Relaxed surfaces of HgCdTeSe (R3m)

Miller indices refer to the conventional cell with roughly a = 4.5 Å, c = 22.3 Å. A slab's termination, or an adsorbate's site, needn't be the most stable one. Unless it was free, the lattice is the bulk crystal's, which may come from another functional.

A (11-20) slab with O added as an adsorbate (4 Cd, 4 Hg, 1 O, 4 Se and 4 Te atoms), relaxed in RPBE with the first 8 atoms held:
17
Lattice="7.9913 0 0 -2.6671 7.5384 0 0 0 21.305" pbc="T T F"
Te 5.401 4.506 5.678
Se 2.694 0.855 5.966
Hg -2.308 7.187 6.417
Cd 2.923 3.437 6.561
Te 6.539 0.9 8.248
Hg 6.654 3.768 8.248
Se 1.259 4.686 8.248
Cd 1.119 7.464 8.248
Se 2.43 0.957 10.405
Cd 2.532 3.723 10.552
Te 5.286 4.728 10.601
Hg 7.657 0.141 10.827
Cd 1.092 7.165 12.2
Hg -0.844 3.576 12.414
Se 1.527 4.694 12.854
Te 6.86 0.989 13.464
O 4.948 0.853 13.551

A (11-20) slab with O added as an adsorbate (4 Cd, 4 Hg, 1 O, 4 Se and 4 Te atoms), relaxed in RPBE with the first 8 atoms held:
17
Lattice="7.9913 0 0 -2.6671 7.5384 0 0 0 21.305" pbc="T T F"
Te 5.401 4.506 5.678
Se 2.694 0.855 5.966
Hg -2.308 7.187 6.417
Cd 2.923 3.437 6.561
Te 6.539 0.9 8.248
Hg 6.654 3.768 8.248
Se 1.259 4.686 8.248
Cd 1.119 7.464 8.248
Se 2.494 0.832 10.521
Te 5.099 4.779 10.456
Cd 2.421 3.577 10.579
Hg 7.626 0.24 10.876
Cd 1.491 7.178 12.232
Hg -1.035 4.09 12.326
Se 1.423 4.57 12.884
Te 6.552 0.601 13.495
O 6.225 2.462 13.801

A (11-20) slab (4 Cd, 4 Hg, 4 Se and 4 Te atoms), relaxed in RPBE with the first 8 atoms held:
16
Lattice="7.9913 0 0 -2.6671 7.5384 0 0 0 21.305" pbc="T T F"
Te 5.401 4.506 5.678
Se 2.694 0.855 5.966
Hg -2.308 7.187 6.417
Cd 2.923 3.437 6.561
Te 6.539 0.9 8.248
Hg 6.654 3.768 8.248
Se 1.259 4.686 8.248
Cd 1.119 7.464 8.248
Se 2.498 0.911 10.497
Cd 2.44 3.689 10.595
Te 5.2 4.672 10.572
Hg 7.777 0.039 10.75
Cd 1.468 7.25 12.209
Hg -0.99 3.47 12.426
Se 1.345 4.658 12.866
Te 6.575 0.804 13.233

A (11-20) slab with CO added as an adsorbate (1 C, 4 Cd, 4 Hg, 1 O, 4 Se and 4 Te atoms), relaxed in RPBE with the first 8 atoms held:
18
Lattice="7.9913 0 0 -2.6671 7.5384 0 0 0 21.305" pbc="T T F"
Te 5.401 4.506 5.678
Se 2.694 0.855 5.966
Hg -2.308 7.187 6.417
Cd 2.923 3.437 6.561
Te 6.539 0.9 8.248
Hg 6.654 3.768 8.248
Se 1.259 4.686 8.248
Cd 1.119 7.464 8.248
Se 2.517 0.932 10.495
Cd 2.437 3.715 10.589
Te 5.208 4.68 10.573
Hg 7.814 0.05 10.739
Cd 1.449 7.284 12.26
Hg -0.993 3.477 12.432
Se 1.343 4.677 12.861
Te 6.6 0.807 13.224
C 2.607 0.832 15.273
O 2.321 1.204 16.31

A (01-18) slab (4 Cd, 4 Hg, 4 Se and 4 Te atoms), relaxed in RPBE with the first 8 atoms held:
16
Lattice="4.6167 0 0 0 13.0549 0 0 0 21.4796" pbc="T T F"
Cd 2.308 3.128 9.497
Se 0 1.581 9.617
Te 0 8.078 9.574
Hg 2.308 9.781 9.675
Cd 0 12.917 11.805
Te 2.308 4.813 11.882
Se 2.308 11.37 11.924
Hg 0 6.516 11.982
Te 2.308 11.22 7.11
Se 2.308 4.593 7.231
Cd 0 5.798 7.837
Hg 0 12.619 7.84
Cd 2.308 9.263 13.593
Hg 2.308 2.615 13.68
Se 0 8.089 14.226
Te 0 1.183 14.401

A (01-18) slab (4 Cd, 4 Hg, 4 Se and 4 Te atoms), relaxed in RPBE with the first 8 atoms held:
16
Lattice="4.6167 0 0 0 13.0549 0 0 0 21.4796" pbc="T T F"
Te 2.308 11.22 5.86
Se 2.308 4.593 5.981
Cd 0 5.798 6.587
Hg 0 12.619 6.59
Cd 2.308 3.128 8.247
Te 0 8.078 8.324
Se 0 1.581 8.367
Hg 2.308 9.781 8.425
Se 2.308 11.484 10.571
Te 2.308 4.805 10.687
Cd 0 13.043 10.658
Hg 0 6.588 10.889
Cd 2.308 9.438 12.297
Hg 2.308 2.659 12.516
Se 0 8.275 13.004
Te 0 1.222 13.263

A (01-18) slab (4 Cd, 4 Hg, 4 Se and 4 Te atoms), relaxed in RPBE with the first 8 atoms held:
16
Lattice="4.6167 0 0 0 13.0549 0 0 0 21.4796" pbc="T T F"
Te 0 1.183 5.829
Se 0 8.089 6.004
Hg 2.308 2.615 6.55
Cd 2.308 9.263 6.637
Hg 0 6.516 8.247
Te 2.308 4.813 8.348
Se 2.308 11.37 8.305
Cd 0 12.917 8.425
Se 0 1.599 10.554
Te 0 8.128 10.692
Hg 2.308 9.937 10.749
Cd 2.308 3.14 10.769
Cd 0 5.841 12.403
Hg 0 12.754 12.437
Se 2.308 4.613 13.014
Te 2.308 11.385 13.251

A (01-18) slab with O added as an adsorbate (8 Cd, 8 Hg, 1 O, 8 Se and 8 Te atoms), relaxed in RPBE with the first 16 atoms held:
33
Lattice="9.2334 0 0 0 13.0549 0 0 0 21.4796" pbc="T T F"
Te 0 1.183 5.829
Te 4.617 1.183 5.829
Se 0 8.089 6.004
Se 4.617 8.089 6.004
Hg 2.308 2.615 6.55
Hg 6.925 2.615 6.55
Cd 2.308 9.263 6.637
Cd 6.925 9.263 6.637
Hg 0 6.516 8.247
Hg 4.617 6.516 8.247
Te 2.308 4.813 8.348
Te 6.925 4.813 8.348
Se 2.308 11.37 8.305
Se 6.925 11.37 8.305
Cd 0 12.917 8.425
Cd 4.617 12.917 8.425
Se 0 1.579 10.549
Se 4.617 1.591 10.514
Te 0 8.347 10.573
Te 4.617 8.072 10.744
Cd 2.306 3.11 10.751
Cd 6.927 3.11 10.751
Hg 2.375 10.001 10.786
Hg 6.858 10.001 10.786
O 0 7.548 12.323
Hg 4.617 12.802 12.436
Cd 4.617 5.78 12.465
Hg 0 12.749 12.463
Cd 0 5.444 12.803
Se 2.407 4.367 13.104
Se 6.826 4.367 13.104
Te 2.33 11.417 13.288
Te 6.903 11.417 13.288

A (01-18) slab with O added as an adsorbate (8 Cd, 8 Hg, 1 O, 8 Se and 8 Te atoms), relaxed in RPBE with the first 16 atoms held:
33
Lattice="9.2334 0 0 0 13.0549 0 0 0 21.4796" pbc="T T F"
Te 2.308 11.22 5.86
Te 6.925 11.22 5.86
Se 2.308 4.593 5.981
Se 6.925 4.593 5.981
Cd 0 5.798 6.587
Cd 4.617 5.798 6.587
Hg 0 12.619 6.59
Hg 4.617 12.619 6.59
Cd 2.308 3.128 8.247
Cd 6.925 3.128 8.247
Te 0 8.078 8.324
Te 4.617 8.078 8.324
Se 0 1.581 8.367
Se 4.617 1.581 8.367
Hg 2.308 9.781 8.425
Hg 6.925 9.781 8.425
Se 2.349 11.475 10.554
Se 6.884 11.475 10.554
Cd 0 12.912 10.555
Cd 4.617 0.043 10.667
Te 2.317 4.823 10.681
Te 6.916 4.823 10.681
Hg 0 6.59 10.886
Hg 4.617 6.627 10.889
Cd 2.3 9.463 12.311
Cd 6.934 9.463 12.311
O 0 0.159 12.736
Hg 2.327 2.87 12.741
Hg 6.907 2.87 12.741
Se 0 8.277 13.001
Se 4.617 8.294 13.013
Te 4.617 1.261 13.262
Te 0 1.696 13.904

A (01-18) slab with O added as an adsorbate (8 Cd, 8 Hg, 1 O, 8 Se and 8 Te atoms), relaxed in RPBE with the first 16 atoms held:
33
Lattice="9.2334 0 0 0 13.0549 0 0 0 21.4796" pbc="T T F"
Te 2.308 11.22 5.86
Te 6.925 11.22 5.86
Se 2.308 4.593 5.981
Se 6.925 4.593 5.981
Cd 0 5.798 6.587
Cd 4.617 5.798 6.587
Hg 0 12.619 6.59
Hg 4.617 12.619 6.59
Cd 2.308 3.128 8.247
Cd 6.925 3.128 8.247
Te 0 8.078 8.324
Te 4.617 8.078 8.324
Se 0 1.581 8.367
Se 4.617 1.581 8.367
Hg 2.308 9.781 8.425
Hg 6.925 9.781 8.425
Se 2.364 11.559 10.492
Cd 4.665 0.03 10.647
Se 6.913 11.434 10.611
Te 2.148 4.807 10.675
Te 6.876 4.791 10.683
Cd 9.231 13.029 10.69
Hg 4.492 6.466 10.806
Hg 9.083 6.743 10.952
Cd 6.668 9.368 12.279
Cd 2.661 9.715 12.348
Hg 6.926 2.648 12.513
Hg 2.298 2.66 12.494
Se 4.514 8.071 13.044
Se 8.877 8.192 13.248
O 0.671 9.636 13.2
Te 4.599 1.225 13.262
Te 9.223 1.213 13.276

A (01-18) slab with O added as an adsorbate (8 Cd, 8 Hg, 1 O, 8 Se and 8 Te atoms), relaxed in RPBE with the first 16 atoms held:
33
Lattice="9.2334 0 0 0 13.0549 0 0 0 21.4796" pbc="T T F"
Te 0 1.183 5.829
Te 4.617 1.183 5.829
Se 0 8.089 6.004
Se 4.617 8.089 6.004
Hg 2.308 2.615 6.55
Hg 6.925 2.615 6.55
Cd 2.308 9.263 6.637
Cd 6.925 9.263 6.637
Hg 0 6.516 8.247
Hg 4.617 6.516 8.247
Te 2.308 4.813 8.348
Te 6.925 4.813 8.348
Se 2.308 11.37 8.305
Se 6.925 11.37 8.305
Cd 0 12.917 8.425
Cd 4.617 12.917 8.425
Se 4.619 1.599 10.55
Se 9.231 1.599 10.55
Hg 2.308 9.627 10.501
Te 4.713 8.097 10.694
Te 9.137 8.097 10.694
Cd 2.308 3.129 10.752
Cd 6.925 3.142 10.758
Hg 6.925 10.09 10.763
Cd 0.007 5.823 12.411
Cd 4.609 5.823 12.411
Hg 0.033 12.932 12.635
Hg 4.583 12.932 12.635
O 2.308 10.176 12.839
Se 2.308 4.587 13.011
Se 6.925 4.592 13.018
Te 6.925 11.429 13.25
Te 2.308 11.787 13.873

A (01-18) slab (8 Cd, 8 Hg, 8 Se and 8 Te atoms), relaxed in RPBE with the first 16 atoms held:
32
Lattice="9.2334 0 0 0 13.0549 0 0 0 21.4796" pbc="T T F"
Te 0 1.183 5.829
Te 4.617 1.183 5.829
Se 0 8.089 6.004
Se 4.617 8.089 6.004
Hg 2.308 2.615 6.55
Hg 6.925 2.615 6.55
Cd 2.308 9.263 6.637
Cd 6.925 9.263 6.637
Hg 0 6.516 8.247
Hg 4.617 6.516 8.247
Te 2.308 4.813 8.348
Te 6.925 4.813 8.348
Se 2.308 11.37 8.305
Se 6.925 11.37 8.305
Cd 0 12.917 8.425
Cd 4.617 12.917 8.425
Se 0 1.606 10.549
Se 4.617 1.622 10.538
Te 0 8.124 10.686
Te 4.617 8.125 10.687
Hg 2.303 9.931 10.743
Hg 6.931 9.931 10.743
Cd 2.302 3.151 10.769
Cd 6.932 3.151 10.769
Cd 0 5.843 12.398
Cd 4.617 5.844 12.394
Hg 0 12.744 12.414
Hg 4.617 12.775 12.406
Se 2.306 4.615 13.016
Se 6.927 4.615 13.016
Te 2.315 11.39 13.232
Te 6.918 11.39 13.232

A (01-18) slab with CO added as an adsorbate (1 C, 8 Cd, 8 Hg, 1 O, 8 Se and 8 Te atoms), relaxed in RPBE with the first 16 atoms held:
34
Lattice="9.2334 0 0 0 13.0549 0 0 0 21.4796" pbc="T T F"
Te 2.308 11.22 5.86
Te 6.925 11.22 5.86
Se 2.308 4.593 5.981
Se 6.925 4.593 5.981
Cd 0 5.798 6.587
Cd 4.617 5.798 6.587
Hg 0 12.619 6.59
Hg 4.617 12.619 6.59
Cd 2.308 3.128 8.247
Cd 6.925 3.128 8.247
Te 0 8.078 8.324
Te 4.617 8.078 8.324
Se 0 1.581 8.367
Se 4.617 1.581 8.367
Hg 2.308 9.781 8.425
Hg 6.925 9.781 8.425
Se 2.308 11.481 10.573
Se 6.925 11.483 10.573
Te 2.308 4.804 10.687
Te 6.925 4.808 10.682
Cd 0.003 13.041 10.656
Cd 4.614 13.041 10.656
Hg 0.004 6.592 10.887
Hg 4.613 6.592 10.887
Cd 6.925 9.434 12.294
Cd 2.308 9.475 12.351
Hg 2.308 2.656 12.514
Hg 6.925 2.662 12.505
Se 4.62 8.269 13.003
Se 9.23 8.269 13.003
Te 4.62 1.222 13.26
Te 9.23 1.222 13.26
C 2.308 10.97 15.384
O 2.308 11.223 16.494

A (01-18) slab with CO added as an adsorbate (1 C, 8 Cd, 8 Hg, 1 O, 8 Se and 8 Te atoms), relaxed in RPBE with the first 16 atoms held:
34
Lattice="9.2334 0 0 0 13.0549 0 0 0 21.4796" pbc="T T F"
Te 0 1.183 5.829
Te 4.617 1.183 5.829
Se 0 8.089 6.004
Se 4.617 8.089 6.004
Hg 2.308 2.615 6.55
Hg 6.925 2.615 6.55
Cd 2.308 9.263 6.637
Cd 6.925 9.263 6.637
Hg 0 6.516 8.247
Hg 4.617 6.516 8.247
Te 2.308 4.813 8.348
Te 6.925 4.813 8.348
Se 2.308 11.37 8.305
Se 6.925 11.37 8.305
Cd 0 12.917 8.425
Cd 4.617 12.917 8.425
Se 0 1.61 10.548
Se 4.617 1.613 10.546
Te 0 8.12 10.687
Te 4.617 8.125 10.689
Hg 2.304 9.927 10.745
Hg 6.93 9.927 10.745
Cd 2.305 3.153 10.772
Cd 6.928 3.153 10.772
Cd 4.617 5.84 12.396
Cd 0 5.87 12.446
Hg 0 12.757 12.417
Hg 4.617 12.762 12.413
Se 2.311 4.615 13.018
Se 6.922 4.615 13.018
Te 2.31 11.388 13.237
Te 6.924 11.388 13.237
C 0 7.493 15.557
O 0 7.882 16.627

A (11-20) slab with N added as an adsorbate (4 Cd, 4 Hg, 1 N, 4 Se and 4 Te atoms), relaxed in RPBE with the first 8 atoms held:
17
Lattice="7.9913 0 0 -2.6671 7.5384 0 0 0 21.305" pbc="T T F"
Te 5.401 4.506 5.678
Se 2.694 0.855 5.966
Hg -2.308 7.187 6.417
Cd 2.923 3.437 6.561
Te 6.539 0.9 8.248
Hg 6.654 3.768 8.248
Se 1.259 4.686 8.248
Cd 1.119 7.464 8.248
Se 2.533 0.907 10.473
Te 5.145 4.82 10.502
Cd 2.46 3.659 10.573
Hg 7.691 0.33 10.878
Hg -0.944 3.837 12.238
Cd 1.237 7.287 12.406
Se 1.449 4.653 12.875
Te 6.958 1.123 13.541
N 5.104 0.725 13.903

A (11-20) slab with N added as an adsorbate (4 Cd, 4 Hg, 1 N, 4 Se and 4 Te atoms), relaxed in RPBE with the first 8 atoms held:
17
Lattice="7.9913 0 0 -2.6671 7.5384 0 0 0 21.305" pbc="T T F"
Te 5.401 4.506 5.678
Se 2.694 0.855 5.966
Hg -2.308 7.187 6.417
Cd 2.923 3.437 6.561
Te 6.539 0.9 8.248
Hg 6.654 3.768 8.248
Se 1.259 4.686 8.248
Cd 1.119 7.464 8.248
Se 2.435 0.913 10.448
Cd 2.654 3.715 10.457
Hg 5.093 7.303 10.618
Te 5.42 4.485 10.729
Cd 1.332 7.22 12.11
Se 1.927 4.745 12.897
Te 6.451 0.576 13.244
Hg -0.245 3.61 13.217
N 6.002 2.527 13.413

A (01-18) slab with N added as an adsorbate (8 Cd, 8 Hg, 1 N, 8 Se and 8 Te atoms), relaxed in RPBE with the first 16 atoms held:
33
Lattice="9.2334 0 0 0 13.0549 0 0 0 21.4796" pbc="T T F"
Te 0 1.183 5.829
Te 4.617 1.183 5.829
Se 0 8.089 6.004
Se 4.617 8.089 6.004
Hg 2.308 2.615 6.55
Hg 6.925 2.615 6.55
Cd 2.308 9.263 6.637
Cd 6.925 9.263 6.637
Hg 0 6.516 8.247
Hg 4.617 6.516 8.247
Te 2.308 4.813 8.348
Te 6.925 4.813 8.348
Se 2.308 11.37 8.305
Se 6.925 11.37 8.305
Cd 0 12.917 8.425
Cd 4.617 12.917 8.425
Se 0.074 1.74 10.445
Se 4.698 1.526 10.624
Te 4.481 8.125 10.67
Te 9.182 8.119 10.678
Hg 6.809 9.89 10.705
Cd 2.486 3.187 10.789
Cd 6.913 3.206 10.775
Hg 2.157 10.048 10.824
Hg 8.942 0.235 12.435
Cd 0.051 5.847 12.398
Cd 4.66 5.886 12.404
Hg 4.441 12.592 12.463
Se 2.359 4.624 13.033
Se 6.957 4.639 13.028
Te 2.111 11.357 13.312
Te 6.685 10.952 13.448
N 8.22 12.104 13.983

A (01-18) slab with N added as an adsorbate (8 Cd, 8 Hg, 1 N, 8 Se and 8 Te atoms), relaxed in RPBE with the first 16 atoms held:
33
Lattice="9.2334 0 0 0 13.0549 0 0 0 21.4796" pbc="T T F"
Te 0 1.183 5.829
Te 4.617 1.183 5.829
Se 0 8.089 6.004
Se 4.617 8.089 6.004
Hg 2.308 2.615 6.55
Hg 6.925 2.615 6.55
Cd 2.308 9.263 6.637
Cd 6.925 9.263 6.637
Hg 0 6.516 8.247
Hg 4.617 6.516 8.247
Te 2.308 4.813 8.348
Te 6.925 4.813 8.348
Se 2.308 11.37 8.305
Se 6.925 11.37 8.305
Cd 0 12.917 8.425
Cd 4.617 12.917 8.425
Se 0 1.841 10.34
Se 4.617 1.309 10.727
Cd 2.627 3.094 10.707
Cd 6.607 3.094 10.707
Te 0 8.022 10.658
Te 4.617 8.172 10.722
Hg 2.26 9.938 10.688
Hg 6.973 9.938 10.688
Hg 0 0.283 12.252
Cd 0 5.692 12.315
Cd 4.617 5.851 12.389
Se 2.34 4.554 12.961
Se 6.893 4.554 12.961
Te 1.746 10.642 13.489
Te 7.487 10.642 13.489
N 0 11.878 13.749
Hg 4.617 11.267 13.806
